Relaxed structures: Cu2ZnCl4

Films of Cu2ZnCl4 with (101) faces were cut to different thicknesses. Each has the bulk's composition, and bare surfaces. Indices refer to the conventional cell of the ordered crystal (I-42m). The in-plane lattice was held at the bulk's, and all atoms relaxed.

The (101) surface of Cu2ZnCl4 (I-42m), 4.7 Å film, relaxed in HSE06 (VASP):
7
Lattice="6.5772 -0.0364 0 -2.2843 5.0195 0 0 0 16.5331" pbc="T T F"
Cl 0.92 4.908 6.46
Cu 1.39 0.411 7.626
Cl 4.162 3.61 7.565
Zn 1.985 4.083 8.267
Cu 5.145 2.119 8.907
Cl 0.912 2.131 8.968
Cl 4.347 0.409 10.073

The (101) surface of Cu2ZnCl4 (I-42m), 4.7 Å film, relaxed in PBEsol (GPAW):
7
Lattice="6.4182 -0.0028 0 -2.2044 4.8439 0 0 0 16.5331" pbc="T T F"
Cl 0.845 4.78 6.479
Cl 4.046 3.445 7.466
Cu 1.265 0.321 7.731
Zn 1.935 4.009 8.267
Cu 5.156 2.092 8.802
Cl 0.973 2.047 9.067
Cl 4.273 0.493 10.054

The (101) surface of Cu2ZnCl4 (I-42m), 4.7 Å film, relaxed in r2SCAN (VASP):
7
Lattice="6.4781 0.0036 0 -2.2201 4.8786 0 0 0 16.5331" pbc="T T F"
Cl 0.863 4.795 6.479
Cl 4.094 3.494 7.468
Cu 1.293 0.352 7.72
Zn 1.965 4.023 8.267
Cu 5.174 2.119 8.813
Cl 0.965 2.07 9.065
Cl 4.328 0.483 10.054

The (101) surface of Cu2ZnCl4 (I-42m), 9.5 Å film, relaxed in HSE06 (VASP):
14
Lattice="6.5772 -0.0364 0 -2.2843 5.0195 0 0 0 21.2643" pbc="T T F"
Cl 1.016 4.997 6.355
Cu 1.412 0.308 7.494
Cl 4.246 3.52 7.581
Zn 2.069 4.055 8.091
Cl 0.973 2.122 8.766
Cu 5.3 2.484 9.41
Cl 4.343 0.411 9.949
Cl -1.33 3.889 11.315
Cu 3.056 4.492 11.855
Cl 1.877 2.534 12.498
Zn -0.3 2.977 13.174
Cl 5.25 0.948 13.684
Cu 2.957 1.011 13.771
Cl -0.318 4.39 14.91

The (101) surface of Cu2ZnCl4 (I-42m), 9.5 Å film, relaxed in PBEsol (GPAW):
14
Lattice="6.4182 -0.0028 0 -2.2044 4.8439 0 0 0 21.2643" pbc="T T F"
Cl 0.829 4.759 6.472
Cl 3.987 3.273 7.531
Cu 1.27 0.069 7.806
Zn 1.885 3.886 8.222
Cl 0.912 1.936 8.971
Cu 5.17 2.652 9.353
Cl 4.217 0.51 9.972
Cl -1.332 3.832 11.292
Cu 2.845 4.517 11.911
Cl 1.967 2.416 12.294
Zn -0.142 2.964 13.043
Cu 3.141 0.92 13.458
Cl 5.358 0.974 13.733
Cl -0.106 4.333 14.793

The (101) surface of Cu2ZnCl4 (I-42m), 9.5 Å film, relaxed in r2SCAN (VASP):
14
Lattice="6.4781 0.0036 0 -2.2201 4.8786 0 0 0 21.2643" pbc="T T F"
Cl 0.829 4.768 6.448
Cl 4.033 3.307 7.51
Cu 1.258 0.101 7.758
Zn 1.917 3.908 8.189
Cl 0.918 1.962 8.946
Cu 5.208 2.679 9.347
Cl 4.26 0.493 9.954
Cl -1.324 3.84 11.31
Cu 2.883 4.566 11.917
Cl 1.984 2.447 12.318
Zn -0.14 2.972 13.075
Cu 3.163 0.968 13.507
Cl 5.402 0.985 13.755
Cl -0.074 4.357 14.816

The (101) surface of Cu2ZnCl4 (I-42m), 14.2 Å film, relaxed in HSE06 (VASP):
21
Lattice="6.5772 -0.0364 0 -2.2843 5.0195 0 0 0 25.9956" pbc="T T F"
Cl 1.022 4.995 6.272
Cu 1.417 0.306 7.412
Cl 4.256 3.515 7.491
Zn 2.079 4.055 8.004
Cl 0.986 2.122 8.685
Cu 5.305 2.485 9.32
Cl 4.373 0.403 9.866
Cl -1.278 3.92 11.213
Cu 3.073 4.441 11.762
Cl 1.96 2.484 12.449
Zn -0.215 2.947 12.998
Cl 5.283 0.967 13.547
Cu 3.076 1.412 14.234
Cl -0.251 4.388 14.783
Cl 2.982 2.799 16.13
Cu 0.8 3.464 16.676
Cl -0.382 1.499 17.311
Zn 4.02 1.908 17.991
Cl 0.713 4.931 18.504
Cu -1.58 5.001 18.583
Cl 4.005 3.323 19.724

The (101) surface of Cu2ZnCl4 (I-42m), 14.2 Å film, relaxed in PBEsol (GPAW):
21
Lattice="6.4182 -0.0028 0 -2.2044 4.8439 0 0 0 25.9956" pbc="T T F"
Cl 0.905 4.758 6.439
Cl 4.077 3.301 7.513
Cu 1.365 0.096 7.796
Zn 1.97 3.907 8.194
Cl 1.017 1.952 8.979
Cu -1.158 2.633 9.319
Cl 4.283 0.518 9.947
Cl -1.235 3.875 11.24
Cu 2.984 4.355 11.782
Cl 1.946 2.407 12.411
Zn -0.199 2.858 12.998
Cl 5.149 0.941 13.585
Cu 2.999 1.439 14.214
Cl -0.286 4.307 14.756
Cl 2.834 2.783 16.049
Cu 0.6 3.434 16.677
Cl -0.316 1.346 17.017
Zn 4.003 1.908 17.802
Cu -1.349 4.708 18.2
Cl 0.872 4.766 18.483
Cl 4.061 3.27 19.556

The (101) surface of Cu2ZnCl4 (I-42m), 14.2 Å film, relaxed in r2SCAN (VASP):
21
Lattice="6.4781 0.0036 0 -2.2201 4.8786 0 0 0 25.9956" pbc="T T F"
Cl 0.876 4.767 6.399
Cl 4.091 3.324 7.471
Cu 1.314 0.122 7.718
Zn 1.973 3.922 8.141
Cl 0.987 1.972 8.925
Cu 5.257 2.636 9.295
Cl 4.296 0.49 9.912
Cl -1.247 3.879 11.233
Cu 3.005 4.374 11.765
Cl 1.959 2.417 12.419
Zn -0.196 2.873 12.998
Cl 5.211 0.952 13.577
Cu 3.049 1.449 14.231
Cl -0.263 4.327 14.763
Cl 2.909 2.803 16.083
Cu 0.659 3.488 16.701
Cl -0.293 1.39 17.071
Zn 4.068 1.931 17.855
Cu -1.333 4.806 18.277
Cl 0.907 4.82 18.525
Cl 4.151 3.313 19.597
